Relaxed point defects in Rb3ThF7 (Cm)

Each is one defect in a periodic cell, named by the atoms that it adds and removes. Nearby atoms may have rearranged, and its site needn't be the most stable one. Unless it was free, the lattice is the bulk crystal's, which may come from another functional.

O in place of one F atom (F34ORb15Th5, charge -1), loosely relaxed in r2SCAN:
55
Lattice="-4.2266 8.6828 6.15 8.7781 4.3414 -6.1638 -4.8764 8.6828 -6.1224" pbc="T T T"
Rb 1.832 15.371 -9.16
Rb 1.776 10.734 -9.109
F 2.039 13.031 -7.593
F -0.482 10.578 -7.484
F 4.012 11.123 -7.497
F -0.487 15.505 -7.511
F 1.545 8.67 -6.996
F 1.553 17.405 -6.932
Th -0.609 8.677 -6.204
Th 3.9 13.025 -6.225
Th -0.62 17.383 -6.221
Rb 4.225 8.661 -6.104
Rb -4.861 8.839 -6.061
Rb -0.344 13.044 -6.112
F -2.384 8.613 -4.775
O -4.705 11.423 -4.763
F 2.09 13.028 -4.817
F -2.431 17.381 -4.811
F 4.472 5.913 -4.72
F -0.011 7.057 -4.703
F -0.041 10.285 -4.69
F 4.425 11.415 -4.688
F -0.1 15.74 -4.711
F -0.05 18.93 -4.645
Rb -2.584 10.765 -3.024
Rb 2.079 15.074 -2.951
Rb -2.488 15.304 -2.973
Rb 2.081 6.334 -2.898
Rb -2.426 6.598 -2.868
Rb 2.089 11 -2.934
F -0.185 2.446 -1.524
F 2.38 8.693 -1.451
F -2.232 4.279 -1.397
F -0.187 6.22 -1.351
F -0.229 11.107 -1.372
F -2.212 13.019 -1.424
F -0.221 14.893 -1.373
F -6.699 17.384 -1.4
F -4.772 10.606 -1.279
F 4.356 10.612 -1.34
F -4.738 15.459 -1.325
F 1.924 4.34 -0.868
F -2.718 8.68 -0.808
F 1.843 12.997 -0.844
Th -0.324 12.998 -0.096
Th -0.279 4.235 0.018
Rb -0.018 8.606 0.027
Rb -4.563 13.028 0.094
F -2.112 13.011 1.333
F -2.208 4.455 1.373
F 0.251 11.396 1.434
F 0.242 6.035 1.474
F -4.292 10.265 1.471
Rb -2.13 6.422 3.194
Rb -2.116 11.001 3.216

O in place of one F atom (F34ORb15Th5, charge +1), loosely relaxed in r2SCAN:
55
Lattice="-4.2266 8.6828 6.15 8.7781 4.3414 -6.1638 -4.8764 8.6828 -6.1224" pbc="T T T"
Rb 1.565 10.605 -9.295
Rb 1.755 15.256 -9.114
O 3.364 12.501 -8.172
F 3.765 11.158 -7.636
F -0.487 15.369 -7.491
F -0.472 10.738 -7.432
F 1.536 8.781 -7.006
F 1.543 17.337 -7.045
Th -0.604 17.318 -6.265
Th -0.617 8.787 -6.21
Rb 8.749 4.382 -6.139
Rb 4.125 8.521 -5.951
Th 4.138 13.152 -5.994
Rb -0.512 13.063 -5.874
F 2.115 13.108 -5.044
F -2.437 17.268 -4.901
F -2.444 8.712 -4.832
F 4.477 11.313 -4.763
F 4.49 5.852 -4.72
F -0.05 7.172 -4.689
F -0.135 10.391 -4.653
F -4.737 11.42 -4.658
F -0.085 15.707 -4.715
F -0.072 18.853 -4.662
Rb -2.477 6.66 -3.017
Rb 2.063 11.004 -2.958
Rb -2.523 15.321 -2.957
Rb 2.065 6.331 -2.93
Rb -2.595 10.703 -2.948
Rb 1.992 15.113 -2.911
F 2.438 8.659 -1.546
F -0.293 2.523 -1.352
F -0.269 6.205 -1.411
F -0.268 11.106 -1.438
F -2.275 12.993 -1.45
F -0.287 14.903 -1.353
F -6.696 17.48 -1.43
F -2.352 4.406 -1.343
F 4.344 10.597 -1.333
F -4.747 15.563 -1.32
F -4.946 10.635 -1.093
F 1.792 12.998 -0.88
F -2.627 8.648 -0.769
F 1.774 4.386 -0.679
Rb 0.05 8.651 -0.057
Th -0.379 12.973 -0.127
Th -0.43 4.382 -0.039
Rb -4.607 13.195 0.102
F -2.155 13.033 1.31
F -2.195 4.339 1.431
F 0.124 6.028 1.441
F 0.118 11.313 1.369
F -4.177 10.319 1.711
Rb -2.129 6.422 3.256
Rb -2.102 11.165 3.342

O in place of one F atom (F34ORb15Th5, charge +3), loosely relaxed in r2SCAN:
55
Lattice="-4.2266 8.6828 6.15 8.7781 4.3414 -6.1638 -4.8764 8.6828 -6.1224" pbc="T T T"
Rb 1.466 15.3 -9.159
Rb 1.823 10.784 -9.022
F 2.558 13.372 -7.656
F -0.541 10.595 -7.489
F -0.639 15.394 -7.433
F 4.011 10.988 -7.252
F 1.532 8.637 -7.022
F 1.52 17.163 -6.867
Th -0.609 8.671 -6.269
Rb 4.208 8.468 -6.201
Rb -0.366 12.997 -6.058
Th -0.637 17.253 -6.089
Rb -0.346 21.489 -6.107
Th 3.998 12.852 -6.012
F -2.451 8.786 -4.904
F 2.102 12.829 -4.81
F 4.324 5.988 -4.749
F -0.172 7.082 -4.696
F 0.036 10.212 -4.716
F -2.413 17.326 -4.654
F -0.095 18.941 -4.664
F -0.1 15.599 -4.621
F 4.662 11.47 -4.429
O -4.493 11.581 -4.412
F -4.574 12.235 -3.174
Rb 2.025 6.485 -3.017
Rb -2.595 6.758 -2.987
Rb -2.116 10.599 -2.928
Rb 2.121 10.861 -2.874
Rb 2.095 14.931 -2.903
Rb -2.516 15.168 -2.934
F -2.132 4.374 -1.643
F -6.698 17.281 -1.479
F -0.306 6.453 -1.425
F -0.241 14.726 -1.422
F 2.324 8.614 -1.258
F 4.384 10.38 -1.349
F -2.255 12.844 -1.316
F -4.733 15.406 -1.297
F -0.104 11.043 -1.233
F -0.214 2.407 -0.884
F 1.772 4.422 -0.915
F -2.807 8.858 -0.876
F 1.837 12.973 -0.666
Th -0.371 4.562 -0.238
Th -0.345 12.942 -0.01
Rb -0.042 8.711 0.271
Rb -4.627 13.109 0.252
F -2.059 4.223 1.227
F -4.437 10.433 1.282
F 0.17 6 1.394
F -2.14 12.982 1.41
F 0.241 11.427 1.577
Rb -2.064 6.163 3.295
Rb -2.23 10.961 3.275

O in place of one F atom (F34ORb15Th5, charge +2, atomic moments summing to 0.9 μB), loosely relaxed in r2SCAN:
55
Lattice="-4.2266 8.6828 6.15 8.7781 4.3414 -6.1638 -4.8764 8.6828 -6.1224" pbc="T T T"
Rb 1.4 15.287 -9.113
Rb 1.803 10.778 -9.033
F 2.64 13.398 -7.681
F -0.533 10.62 -7.477
F -0.668 15.346 -7.438
F 4.031 11.002 -7.283
F 1.54 8.655 -7.023
F 1.525 17.108 -6.889
Th -0.622 8.675 -6.281
Rb 4.218 8.475 -6.205
Th -0.666 17.221 -6.11
Th 4.012 12.837 -6.001
Rb -0.353 12.988 -6.049
F -2.494 8.863 -4.922
F 2.12 12.817 -4.806
F 4.31 6.025 -4.738
F -0.235 7.08 -4.686
F 0.038 10.212 -4.701
F -0.1 18.93 -4.692
F -0.093 15.567 -4.636
F -2.4 17.316 -4.621
F 4.662 11.383 -4.463
O -4.534 11.576 -4.335
Rb -2.633 6.803 -3.06
F -4.578 12.232 -3.114
Rb 2.019 6.536 -3.044
Rb -2.053 10.551 -2.876
Rb 2.062 14.915 -2.878
Rb -2.485 15.178 -2.915
Rb 2.105 10.854 -2.824
F -2.158 4.414 -1.7
F -0.347 6.543 -1.468
F -6.696 17.28 -1.522
F 4.403 10.337 -1.39
F -2.266 12.81 -1.35
F -0.247 14.754 -1.403
F -4.707 15.399 -1.314
F 2.294 8.605 -1.245
F -0.097 11.04 -1.205
F 1.766 4.448 -0.903
F -0.207 2.444 -0.829
F -2.765 8.831 -0.819
F 1.833 12.997 -0.673
Th -0.385 4.636 -0.328
Rb 4.544 12.75 -0.09
Th -0.365 12.962 0.002
Rb -4.618 13.12 0.233
Rb 0.006 8.755 0.315
F -1.979 4.151 1.223
F -4.413 10.401 1.317
F 0.177 5.966 1.378
F -2.166 13.006 1.432
F 0.211 11.44 1.599
Rb -2.046 6.13 3.331
Rb -2.193 10.981 3.289

One interstitial H atom (F35HRb15Th5, charge +1), relaxed in r2SCAN:
56
Lattice="-4.2266 8.6828 6.15 8.7781 4.3414 -6.1638 -4.8764 8.6828 -6.1224" pbc="T T T"
Rb 1.981 15.256 -9.504
Rb 1.442 10.923 -9.024
F 3.77 11.431 -7.655
F -0.121 14.905 -7.465
F 1.512 17.133 -7.527
F 1.56 13.356 -7.351
H 0.703 14.158 -7.378
F -0.662 10.656 -7.317
F 1.439 8.771 -7.062
Th -0.693 8.642 -6.214
Rb 4.171 8.839 -6.217
Th -0.294 17.127 -6.165
Th 3.826 13.091 -6.106
Rb -0.672 12.69 -5.476
F -2.545 8.68 -4.859
F -4.494 11.554 -4.8
F -0.355 15.349 -4.762
F -0.136 7.014 -4.72
F 4.367 11.36 -4.733
F 2.052 12.981 -4.682
F -1.949 17.725 -4.734
F 1.315 17.704 -4.707
F 4.562 5.69 -4.644
F -0.037 10.086 -4.56
Rb 2.153 6.303 -3.062
Rb 1.951 15.269 -2.987
Rb -2.448 6.743 -2.926
Rb -2.503 10.584 -2.851
Rb -2.514 15.417 -2.921
Rb 2.219 10.875 -2.809
F -2.165 12.994 -1.589
F -0.252 2.628 -1.464
F -6.75 17.386 -1.485
F -2.209 4.52 -1.426
F -0.135 6.386 -1.447
F 2.795 8.394 -1.441
F -4.865 10.48 -1.394
F -0.165 11.074 -1.438
F -4.805 15.455 -1.368
F -0.274 14.996 -1.254
F 1.88 4.446 -0.891
F 1.826 13.033 -0.923
F 4.512 10.561 -0.821
F -2.757 8.693 -0.513
Th -0.286 4.504 -0.163
Th -0.344 12.981 -0.169
Rb -0.033 0.246 -0.129
Rb 0.226 8.721 0.044
Rb -4.695 13.042 0.039
F -2.171 13.012 1.193
F -2.094 4.428 1.254
F 0.12 11.304 1.347
F 0.245 6.121 1.376
F -4.431 10.39 1.492
Rb -2.175 6.421 3.139
Rb -2.166 11.042 3.16

One interstitial H atom (F35HRb15Th5, charge -1), loosely relaxed in r2SCAN:
56
Lattice="-4.2266 8.6828 6.15 8.7781 4.3414 -6.1638 -4.8764 8.6828 -6.1224" pbc="T T T"
Rb 1.741 10.746 -9.107
Rb 1.783 15.249 -9.119
F -0.519 10.622 -7.475
F 4.039 11.086 -7.501
F 2.062 12.989 -7.533
F -0.399 15.458 -7.417
F 1.547 17.368 -7.4
F 1.545 8.726 -6.982
Th -0.607 8.729 -6.193
Th 3.947 12.966 -6.208
Rb -4.883 8.701 -6.092
Th -0.361 17.371 -6.068
Rb 4.209 8.67 -6.034
Rb -0.318 13.033 -6.039
F -2.411 8.681 -4.79
F 2.166 12.998 -4.767
F -2.312 17.373 -4.752
H 1.563 17.362 -4.788
F 4.463 5.921 -4.676
F -0.065 10.342 -4.663
F 4.44 11.305 -4.708
F -4.582 11.415 -4.685
F -0.331 15.487 -4.684
F -0.321 19.265 -4.706
F 0.059 7.2 -4.648
Rb -2.516 6.528 -3.035
Rb 1.997 15.168 -3.032
Rb 2.185 6.415 -2.856
Rb -2.45 10.666 -2.899
Rb -2.5 15.326 -2.931
Rb 2.175 10.978 -2.84
F -0.227 2.474 -1.377
F -0.191 6.218 -1.382
F -2.201 12.994 -1.44
F -6.71 17.417 -1.401
F -2.223 4.348 -1.334
F 2.569 8.689 -1.341
F -4.725 10.524 -1.318
F 4.471 10.6 -1.306
F -0.189 11.119 -1.341
F -0.243 14.934 -1.311
F -4.756 15.504 -1.297
F 1.861 4.329 -0.816
F -2.654 8.632 -0.755
F 1.823 13.029 -0.771
Th -0.314 4.347 -0.074
Th -0.352 13.021 -0.07
Rb 0.141 8.663 0.027
Rb -4.671 13.017 0.046
F -2.152 13.073 1.343
F -2.081 4.326 1.376
F 0.24 5.987 1.428
F -4.203 10.181 1.493
F 0.169 11.394 1.457
Rb -2.13 6.456 3.153
Rb -2.144 11.024 3.214

One interstitial H atom (F84HRb36Th12, atomic moments summing to 0.5 μB), loosely relaxed in r2SCAN:
133
Lattice="-0.6498 8.6828 -12.2724 -0.6498 -8.6828 -12.2724 -13.9794 0 -6.0948" pbc="T T T"
F -12.836 -0.001 -29.314
F -8.034 0 -25.955
F -3.993 0 -25.358
F -13.096 0.001 -25.325
Th -6.162 0.001 -24.607
Rb -10.409 0.002 -24.463
Rb -1.304 0.005 -24.496
F -12.514 -4.34 -23.167
F -7.963 -0.001 -23.189
F -12.514 4.34 -23.171
F -10.156 -2.73 -23.058
F -14.715 -1.622 -23.062
F -5.609 -1.618 -23.087
F -14.709 1.603 -23.058
F -5.605 1.611 -23.082
F -10.163 2.72 -23.07
Rb -12.546 -2.298 -21.317
Rb -3.442 -2.3 -21.349
Rb -7.987 -2.04 -21.331
Rb -7.993 2.031 -21.331
Rb -12.543 2.287 -21.324
Rb -3.439 2.299 -21.348
F -7.708 -4.34 -19.821
F -1.175 -1.9 -19.766
F -12.264 -0.006 -19.798
F -3.162 -0.002 -19.835
F -1.172 1.893 -19.762
F -5.725 2.44 -19.752
F -7.703 4.339 -19.836
F -5.722 -2.445 -19.747
F -10.277 -1.903 -19.735
F -10.277 1.891 -19.725
F -12.783 4.345 -19.257
F -12.772 -4.342 -19.197
F -3.664 -4.341 -19.221
F -8.22 -0.013 -19.211
F -3.667 4.334 -19.225
Th -5.835 -4.342 -18.472
Th -1.288 -0.005 -18.489
Th -5.835 4.338 -18.475
Th -10.384 -0.009 -18.449
Rb -10.067 4.342 -18.364
Rb -0.985 4.336 -18.353
Rb -10.084 -4.339 -18.327
Rb -0.982 -4.341 -18.346
Rb -5.538 0 -18.342
F -7.635 -4.34 -17.054
F -3.088 -0.005 -17.071
F -7.639 4.34 -17.064
F -5.283 -5.963 -16.956
F -12.189 0.004 -17.032
F -5.284 2.721 -16.954
F -5.28 5.95 -16.952
F -9.838 -7.048 -16.938
F -14.387 -5.96 -16.926
F -14.383 -2.734 -16.921
F -5.276 -2.733 -16.947
F -9.846 -1.638 -16.934
F -9.8 1.577 -16.919
F -14.401 2.722 -16.935
H -12.551 4.332 -16.859
F -14.401 5.971 -16.94
F -9.793 7.111 -16.923
Rb -12.218 -6.641 -15.184
Rb -3.118 -6.645 -15.212
Rb -7.667 -6.383 -15.198
Rb -7.669 -2.301 -15.196
Rb -12.218 -2.048 -15.181
Rb -3.115 -2.041 -15.209
Rb -12.209 2.015 -15.153
Rb -3.12 2.034 -15.218
Rb -7.66 2.31 -15.19
Rb -7.663 6.375 -15.193
Rb -3.123 6.648 -15.217
Rb -12.206 6.665 -15.162
F -11.939 -4.344 -13.666
F -2.835 -4.342 -13.7
F -7.383 0.001 -13.682
F -11.938 4.343 -13.656
F -2.842 4.341 -13.71
F -5.4 -6.784 -13.61
F -9.952 -6.24 -13.596
F -0.849 -6.239 -13.63
F -9.953 -2.445 -13.591
F -0.849 -2.442 -13.624
F -5.4 -1.898 -13.614
F -5.395 1.896 -13.608
F -9.946 2.444 -13.587
F -0.857 2.442 -13.632
F -9.945 6.239 -13.585
F -0.861 6.245 -13.638
F -5.399 6.786 -13.611
F -7.897 -4.344 -13.069
F -3.341 -0.005 -13.086
F -7.892 4.34 -13.058
F -12.446 -0.014 -13.048
Th -0.961 -4.343 -12.353
Th -0.967 4.347 -12.37
Th -10.065 -4.345 -12.319
Th -5.509 -0.003 -12.334
Th -10.062 4.342 -12.312
Rb -5.21 -4.34 -12.206
Rb -9.757 0 -12.187
Rb -0.659 0 -12.214
Rb -5.212 4.343 -12.206
F -2.762 -4.344 -10.934
F -7.31 0.002 -10.917
F -2.762 4.345 -10.945
F -9.507 -2.733 -10.795
F -14.081 -1.629 -10.787
F -4.958 -1.621 -10.815
F -14.056 1.585 -10.77
F -4.946 1.608 -10.811
F -9.511 2.723 -10.792
Rb -11.897 -2.285 -9.057
Rb -2.79 -2.306 -9.077
Rb -7.34 -2.036 -9.061
Rb -7.335 2.049 -9.068
Rb -2.783 2.308 -9.073
Rb -11.892 2.302 -9.046
F -2.505 -0.002 -7.576
F -5.074 -2.448 -7.479
F -9.627 -1.893 -7.455
F -0.524 -1.906 -7.491
F -11.607 0.009 -7.536
F -9.622 1.91 -7.467
F -0.522 1.897 -7.474
F -5.071 2.45 -7.484
F -7.569 0.013 -6.957
Th -9.729 0.01 -6.182
Th -0.641 -0.01 -6.213
Rb -4.893 0.001 -6.086
F -2.451 0.002 -4.807

One Th vacancy (F42Rb18Th5), relaxed in r2SCAN:
65
Lattice="8.7781 -4.3414 -6.1638 4.8764 -8.6828 6.1224 -0.9747 -4.3414 -18.4086" pbc="T T T"
F 5.924 -8.77 -20.153
F 10.409 -13.084 -19.813
F 3.416 -6.208 -19.444
F 6.692 -7.768 -18.89
Rb 8.148 -13.034 -18.372
F 9.263 -9.79 -18.318
Rb -0.807 -4.396 -18.231
F 7.424 -6.868 -17.718
F 10.619 -13.004 -17.124
F 8.378 -10.524 -17.049
F 3.8 -8.614 -15.786
Rb 10.399 -15.142 -15.437
Rb 1.703 -6.739 -15.446
Rb 5.88 -10.536 -15.329
Rb 5.802 -6.701 -15.329
F 8.362 -6.224 -13.968
F 8.385 -10.906 -13.896
F 6.392 -12.838 -13.797
F 10.329 -12.882 -13.697
F 3.669 -10.766 -13.541
F 3.654 -6.736 -13.515
F 1.354 -4.676 -13.43
F 5.78 -8.706 -13.13
Th 8.331 -12.74 -12.54
Th 3.598 -8.748 -12.444
Rb 8.512 -8.558 -12.39
Rb 3.974 -4.407 -12.173
F 8.288 -10.967 -11.077
F 6.684 -13.29 -11.019
F 9.804 -13.346 -10.92
F 4.245 -7.196 -10.858
F 4.157 -10.315 -10.81
Rb 6.444 -6.536 -9.359
Rb 10.614 -10.99 -9.275
Rb 1.947 -6.458 -9.279
Rb 6.269 -11.183 -9.144
F 6.543 -8.785 -7.707
F 11.106 -13.164 -7.609
F 4.5 -5.89 -7.554
F 8.47 -10.716 -7.501
F 8.48 -6.786 -7.469
F 2.205 -4.296 -7.454
F 10.55 -8.746 -7.015
Th 8.391 -8.768 -6.298
Rb 4.076 -8.573 -6.301
Th 3.991 -4.307 -5.987
F 6.164 -4.369 -5.246
F 11.399 -12.996 -4.891
F 6.554 -8.857 -4.917
F 0.013 -1.678 -4.912
F 4.071 -6.27 -4.792
F 9.034 -10.324 -4.749
F 8.942 -7.236 -4.676
F 2.12 -4.326 -4.669
Rb 11.509 -10.713 -3.291
Rb 6.438 -6.579 -3.303
Rb 6.985 -10.71 -2.869
Rb 2.053 -2.257 -2.8
F 4.27 -6.848 -1.574
F 9.378 -11.353 -1.372
F 6.492 -8.648 -1.084
Th 4.312 -8.735 -0.296
Rb 4.665 -4.501 -0.08
F 5.045 -7.167 1.171
F 9.004 -11.099 1.463
